Relaxed crystal structures

Sc7Pd2Te2 (Imm2), relaxed in r2SCAN:
{"group": "Imm2", "cell": {"a": 3.766, "b": 14.52, "c": 9.066}, "sites": [["Sc", "2a", 0, 0, 0], ["Sc", "4d", 0, 0.1293, 0.413], ["Sc", "4d", 0, 0.3155, 0.6262], ["Sc", "4d", 0, 0.3569, 0.2671], ["Pd", "4d", 0, 0.2364, 0.9356], ["Te", "2a", 0, 0, 0.6623], ["Te", "2b", 0, 0.5, 0.7613]]}

Sc2PdIn (P4/mmm), relaxed in r2SCAN:
{"group": "P4/mmm", "cell": {"a": 3.338, "c": 7.256}, "sites": [["Sc", "2g", 0, 0, 0.2204], ["Pd", "1c", 0.5, 0.5, 0], ["In", "1d", 0.5, 0.5, 0.5]]}

Sc2PdIn (Fm-3m), relaxed in r2SCAN:
{"group": "Fm-3m", "cell": {"a": 6.86}, "sites": [["Sc", "8c", 0.25, 0.25, 0.25], ["Pd", "4a", 0, 0, 0], ["In", "4b", 0.5, 0.5, 0.5]]}

Sc2Mg2Pd (I4/mmm), relaxed in r2SCAN:
{"group": "I4/mmm", "cell": {"a": 3.318, "c": 19.184}, "sites": [["Sc", "4e", 0, 0, 0.4174], ["Mg", "4e", 0, 0, 0.1983], ["Pd", "2a", 0, 0, 0]]}

Sc2PdAl8 (P4/mmm), relaxed in r2SCAN:
{"group": "P4/mmm", "cell": {"a": 4.168, "c": 10.812}, "sites": [["Sc", "2g", 0, 0, 0.3146], ["Pd", "1a", 0, 0, 0], ["Al", "2e", 0, 0.5, 0.5], ["Al", "2h", 0.5, 0.5, 0.3093], ["Al", "4i", 0, 0.5, 0.1313]]}

Sc2PdAl8 (P4/mmm), relaxed in LDA:
{"group": "P4/mmm", "cell": {"a": 4.118, "c": 10.692}, "sites": [["Sc", "2g", 0, 0, 0.3151], ["Pd", "1a", 0, 0, 0], ["Al", "2e", 0, 0.5, 0.5], ["Al", "2h", 0.5, 0.5, 0.3102], ["Al", "4i", 0, 0.5, 0.1318]]}
